Relaxed structures from a DFT study of the reaction P (adatom) + Si (top layer) → P (top layer) + Si (adatom) (an adatom's exchange into the top layer) on clean Si(001)-2×1

They can include metastable forms and reference structures, such as a clean host or a free molecule. Learned potentials proposed many of the starting structures, and made any amorphous part.

A slab (H32PSi112, net moment 1 μB), relaxed in r2SCAN+rVV10 with the first 64 atoms held:
145
Lattice="15.3748 0 0 0 15.3748 0 0 0 22.5" pbc="T T F"
H 1.922 0.789 6
H 5.766 0.789 6
H 9.609 0.789 6
H 13.453 0.789 6
H 1.922 3.055 6
H 5.766 3.055 6
H 9.609 3.055 6
H 13.453 3.055 6
H 1.922 4.633 6
H 5.766 4.633 6
H 9.609 4.633 6
H 13.453 4.633 6
H 1.922 6.899 6
H 5.766 6.899 6
H 9.609 6.899 6
H 13.453 6.899 6
H 1.922 8.476 6
H 5.766 8.476 6
H 9.609 8.476 6
H 13.453 8.476 6
H 1.922 10.742 6
H 5.766 10.742 6
H 9.609 10.742 6
H 13.453 10.742 6
H 1.922 12.32 6
H 5.766 12.32 6
H 9.609 12.32 6
H 13.453 12.32 6
H 1.922 14.586 6
H 5.766 14.586 6
H 9.609 14.586 6
H 13.453 14.586 6
Si 1.922 1.922 6.968
Si 5.766 1.922 6.968
Si 9.609 1.922 6.968
Si 13.453 1.922 6.968
Si 1.922 5.766 6.968
Si 5.766 5.766 6.968
Si 9.609 5.766 6.968
Si 13.453 5.766 6.968
Si 1.922 9.609 6.968
Si 5.766 9.609 6.968
Si 9.609 9.609 6.968
Si 13.453 9.609 6.968
Si 1.922 13.453 6.968
Si 5.766 13.453 6.968
Si 9.609 13.453 6.968
Si 13.453 13.453 6.968
Si 0 1.922 8.327
Si 3.844 1.922 8.327
Si 7.687 1.922 8.327
Si 11.531 1.922 8.327
Si 0 5.766 8.327
Si 3.844 5.766 8.327
Si 7.687 5.766 8.327
Si 11.531 5.766 8.327
Si 0 9.609 8.327
Si 3.844 9.609 8.327
Si 7.687 9.609 8.327
Si 11.531 9.609 8.327
Si 0 13.453 8.327
Si 3.844 13.453 8.327
Si 7.687 13.453 8.327
Si 11.531 13.453 8.327
Si 7.632 0.002 9.677
Si 3.897 3.845 9.678
Si 7.673 3.846 9.677
Si 15.343 3.844 9.663
Si 11.567 3.854 9.658
Si 3.857 7.683 9.695
Si 7.632 7.685 9.681
Si 11.569 7.682 9.701
Si 15.334 7.686 9.698
Si 3.873 11.538 9.708
Si 7.664 11.53 9.687
Si 11.598 11.534 9.687
Si 15.362 11.535 9.696
Si 3.87 15.373 9.68
Si 11.537 15.364 9.669
Si 15.333 15.373 9.684
Si 9.635 3.844 10.941
Si 1.927 3.851 10.918
Si 9.588 7.684 10.941
Si 9.638 11.529 10.938
Si 9.582 15.373 10.941
Si 1.904 7.685 10.986
Si 1.921 11.556 11.012
Si 1.918 15.367 10.953
Si 5.751 0.008 11.13
Si 5.798 3.851 11.12
Si 13.447 3.866 11.08
Si 5.746 7.68 11.139
Si 5.782 11.53 11.144
Si 13.417 15.343 11.097
Si 13.458 7.668 11.174
Si 13.486 11.539 11.154
Si 1.974 1.934 12.223
Si 9.623 1.921 12.267
Si 1.901 5.736 12.276
Si 9.614 5.764 12.271
Si 1.92 9.611 12.312
Si 9.614 9.607 12.265
Si 9.617 13.449 12.265
Si 1.904 13.497 12.346
Si 13.383 1.925 12.401
Si 5.803 1.941 12.526
Si 5.776 5.752 12.548
Si 5.781 9.601 12.548
Si 5.796 13.463 12.536
Si 13.474 5.718 12.58
Si 13.451 9.611 12.56
Si 13.463 13.469 12.575
Si 0.04 1.929 13.55
Si 3.758 2.024 13.724
Si 3.715 5.655 13.747
Si 7.812 1.821 13.799
Si 11.452 2.029 13.793
Si 11.432 5.643 13.809
Si 7.799 5.87 13.809
Si 7.804 9.499 13.802
Si 0.098 9.608 13.817
Si 3.757 9.583 13.797
Si 11.423 9.716 13.804
Si 11.427 13.343 13.802
Si 3.783 13.498 13.789
Si 7.81 13.569 13.804
Si 0.142 5.637 13.859
Si 0.095 13.577 13.889
Si 10.56 0.005 14.529
Si 8.699 3.846 14.537
Si 10.553 7.678 14.537
Si 8.68 11.533 14.537
Si 3.182 0.088 14.908
Si 0.788 7.64 14.895
Si 3.097 7.616 14.889
Si 3.1 11.549 14.891
Si 0.785 11.571 14.899
Si 0.825 0.182 15.019
Si 0.978 3.678 14.965
P 3.296 3.824 15.062
Si 8.335 0.01 15.262
Si 10.925 3.83 15.268
Si 8.328 7.686 15.261
Si 10.903 11.531 15.264
Si 15.013 2.012 15.923

A slab (H32PSi112, net moment 1 μB), relaxed in r2SCAN+rVV10 with the first 64 atoms held:
145
Lattice="15.3748 0 0 0 15.3748 0 0 0 22.5" pbc="T T F"
H 1.922 0.789 6
H 5.766 0.789 6
H 9.609 0.789 6
H 13.453 0.789 6
H 1.922 3.055 6
H 5.766 3.055 6
H 9.609 3.055 6
H 13.453 3.055 6
H 1.922 4.633 6
H 5.766 4.633 6
H 9.609 4.633 6
H 13.453 4.633 6
H 1.922 6.899 6
H 5.766 6.899 6
H 9.609 6.899 6
H 13.453 6.899 6
H 1.922 8.476 6
H 5.766 8.476 6
H 9.609 8.476 6
H 13.453 8.476 6
H 1.922 10.742 6
H 5.766 10.742 6
H 9.609 10.742 6
H 13.453 10.742 6
H 1.922 12.32 6
H 5.766 12.32 6
H 9.609 12.32 6
H 13.453 12.32 6
H 1.922 14.586 6
H 5.766 14.586 6
H 9.609 14.586 6
H 13.453 14.586 6
Si 1.922 1.922 6.968
Si 5.766 1.922 6.968
Si 9.609 1.922 6.968
Si 13.453 1.922 6.968
Si 1.922 5.766 6.968
Si 5.766 5.766 6.968
Si 9.609 5.766 6.968
Si 13.453 5.766 6.968
Si 1.922 9.609 6.968
Si 5.766 9.609 6.968
Si 9.609 9.609 6.968
Si 13.453 9.609 6.968
Si 1.922 13.453 6.968
Si 5.766 13.453 6.968
Si 9.609 13.453 6.968
Si 13.453 13.453 6.968
Si 0 1.922 8.327
Si 3.844 1.922 8.327
Si 7.687 1.922 8.327
Si 11.531 1.922 8.327
Si 0 5.766 8.327
Si 3.844 5.766 8.327
Si 7.687 5.766 8.327
Si 11.531 5.766 8.327
Si 0 9.609 8.327
Si 3.844 9.609 8.327
Si 7.687 9.609 8.327
Si 11.531 9.609 8.327
Si 0 13.453 8.327
Si 3.844 13.453 8.327
Si 7.687 13.453 8.327
Si 11.531 13.453 8.327
Si 3.874 0.004 9.686
Si 7.626 0.005 9.687
Si 11.56 0.001 9.69
Si 15.348 0.007 9.704
Si 3.885 3.841 9.679
Si 7.683 3.832 9.667
Si 11.578 3.841 9.67
Si 15.332 3.844 9.671
Si 3.861 7.688 9.675
Si 7.648 7.694 9.661
Si 11.557 7.688 9.687
Si 15.318 7.692 9.685
Si 3.88 11.528 9.702
Si 7.646 11.529 9.701
Si 11.582 11.531 9.676
Si 15.366 11.524 9.699
Si 9.585 -0.001 10.94
Si 1.914 3.848 10.93
Si 9.635 3.84 10.942
Si 1.902 7.715 10.945
Si 9.586 7.688 10.938
Si 9.629 11.532 10.938
Si 1.94 0.025 10.982
Si 1.941 11.515 11.005
Si 13.446 0.009 11.149
Si 5.803 3.8 11.089
Si 13.45 3.839 11.118
Si 5.763 7.707 11.087
Si 13.433 7.681 11.15
Si 13.465 11.531 11.127
Si 5.741 0.011 11.154
Si 5.758 11.527 11.177
Si 1.798 5.783 12.211
Si 9.608 1.919 12.27
Si 1.933 1.967 12.303
Si 9.593 5.765 12.263
Si 1.944 9.58 12.347
Si 9.606 9.61 12.264
Si 1.961 13.465 12.293
Si 9.607 13.452 12.268
Si 5.837 5.746 12.397
Si 13.453 1.938 12.548
Si 13.424 5.743 12.535
Si 13.429 9.617 12.543
Si 13.44 13.45 12.538
Si 5.751 1.94 12.583
Si 5.761 9.574 12.571
Si 5.756 13.471 12.572
Si 3.761 5.696 13.48
Si 7.793 1.806 13.806
Si 11.424 2.04 13.804
Si 0.104 2.068 13.804
Si 0.067 5.653 13.776
Si 11.406 5.654 13.794
Si 7.766 5.862 13.789
Si 7.796 9.491 13.801
Si 0.075 9.597 13.797
Si 11.411 9.719 13.806
Si 11.42 13.344 13.802
Si 0.099 13.44 13.773
Si 3.737 13.565 13.837
Si 7.794 13.565 13.805
Si 3.703 1.951 13.851
Si 3.756 9.469 13.882
Si 10.549 0.006 14.535
Si 1.009 0.066 14.537
Si 8.663 3.84 14.53
Si 10.528 7.683 14.53
Si 8.667 11.528 14.536
P 3.009 3.986 14.887
Si 0.653 7.615 14.883
Si 0.805 11.522 14.898
Si 3.109 11.521 14.854
Si 3.01 7.469 15.022
Si 3.215 0.068 15.231
Si 0.672 3.881 15.259
Si 10.886 3.851 15.265
Si 8.299 7.671 15.252
Si 10.891 11.533 15.265
Si 8.327 15.373 15.268
Si 4.343 5.674 15.832

A slab (H32PSi112, net moment 1 μB), relaxed in r2SCAN+rVV10 with the first 64 atoms held:
145
Lattice="15.3748 0 0 0 15.3748 0 0 0 22.5" pbc="T T F"
H 1.922 0.789 6
H 5.766 0.789 6
H 9.609 0.789 6
H 13.453 0.789 6
H 1.922 3.055 6
H 5.766 3.055 6
H 9.609 3.055 6
H 13.453 3.055 6
H 1.922 4.633 6
H 5.766 4.633 6
H 9.609 4.633 6
H 13.453 4.633 6
H 1.922 6.899 6
H 5.766 6.899 6
H 9.609 6.899 6
H 13.453 6.899 6
H 1.922 8.476 6
H 5.766 8.476 6
H 9.609 8.476 6
H 13.453 8.476 6
H 1.922 10.742 6
H 5.766 10.742 6
H 9.609 10.742 6
H 13.453 10.742 6
H 1.922 12.32 6
H 5.766 12.32 6
H 9.609 12.32 6
H 13.453 12.32 6
H 1.922 14.586 6
H 5.766 14.586 6
H 9.609 14.586 6
H 13.453 14.586 6
Si 1.922 1.922 6.968
Si 5.766 1.922 6.968
Si 9.609 1.922 6.968
Si 13.453 1.922 6.968
Si 1.922 5.766 6.968
Si 5.766 5.766 6.968
Si 9.609 5.766 6.968
Si 13.453 5.766 6.968
Si 1.922 9.609 6.968
Si 5.766 9.609 6.968
Si 9.609 9.609 6.968
Si 13.453 9.609 6.968
Si 1.922 13.453 6.968
Si 5.766 13.453 6.968
Si 9.609 13.453 6.968
Si 13.453 13.453 6.968
Si 0 1.922 8.327
Si 3.844 1.922 8.327
Si 7.687 1.922 8.327
Si 11.531 1.922 8.327
Si 0 5.766 8.327
Si 3.844 5.766 8.327
Si 7.687 5.766 8.327
Si 11.531 5.766 8.327
Si 0 9.609 8.327
Si 3.844 9.609 8.327
Si 7.687 9.609 8.327
Si 11.531 9.609 8.327
Si 0 13.453 8.327
Si 3.844 13.453 8.327
Si 7.687 13.453 8.327
Si 11.531 13.453 8.327
Si 7.624 0 9.681
Si 15.327 -0.001 9.681
Si 3.904 3.845 9.677
Si 7.677 3.846 9.677
Si 15.349 3.845 9.668
Si 11.573 3.855 9.662
Si 3.856 7.683 9.694
Si 7.628 7.686 9.684
Si 11.565 7.682 9.699
Si 15.319 7.684 9.691
Si 3.888 11.538 9.703
Si 7.668 11.53 9.687
Si 11.602 11.533 9.688
Si 15.364 11.535 9.694
Si 3.866 15.371 9.684
Si 11.532 15.365 9.669
Si 9.577 -0.001 10.942
Si 1.939 3.846 10.921
Si 9.638 3.846 10.942
Si 9.585 7.685 10.942
Si 9.642 11.528 10.939
Si 1.891 7.679 10.969
Si 1.935 11.556 10.995
Si 1.908 15.367 10.953
Si 5.742 0 11.142
Si 5.803 3.851 11.12
Si 13.454 3.875 11.089
Si 5.739 7.686 11.145
Si 5.791 11.529 11.146
Si 13.413 15.346 11.094
Si 13.449 7.668 11.174
Si 13.493 11.534 11.156
Si 1.975 1.93 12.23
Si 9.623 1.922 12.267
Si 1.879 5.738 12.275
Si 9.617 5.765 12.273
Si 1.919 9.608 12.286
Si 9.618 9.608 12.268
Si 9.615 13.449 12.266
Si 1.924 13.491 12.341
Si 13.381 1.927 12.399
Si 5.803 1.943 12.528
Si 5.782 5.754 12.546
Si 13.49 5.729 12.594
Si 5.769 9.605 12.558
Si 13.465 9.607 12.563
Si 5.778 13.452 12.552
Si 13.461 13.469 12.567
Si 0.036 1.942 13.55
Si 3.76 2.015 13.729
Si 3.721 5.635 13.744
Si 7.812 1.821 13.8
Si 11.451 2.03 13.792
Si 11.437 5.645 13.807
Si 7.804 5.872 13.814
Si 0.116 9.509 13.823
Si 7.804 9.503 13.804
Si 3.736 9.68 13.808
Si 11.432 9.714 13.805
Si 11.428 13.344 13.8
Si 3.761 13.408 13.814
Si 7.805 13.564 13.804
Si 0.159 5.727 13.889
Si 0.088 13.595 13.89
Si 10.561 0.006 14.528
Si 8.702 3.845 14.538
Si 10.56 7.679 14.54
Si 8.688 11.534 14.537
Si 2.838 7.648 14.569
Si 1.006 11.546 14.574
Si 3.207 0.052 14.879
Si 0.945 3.706 14.949
Si 0.858 0.193 15.017
P 3.264 3.819 15.065
Si 0.629 7.651 15.227
Si 3.226 11.539 15.2
Si 8.335 0.007 15.259
Si 10.929 3.832 15.266
Si 8.334 7.691 15.263
Si 10.912 11.53 15.263
Si 15.02 2.003 15.924
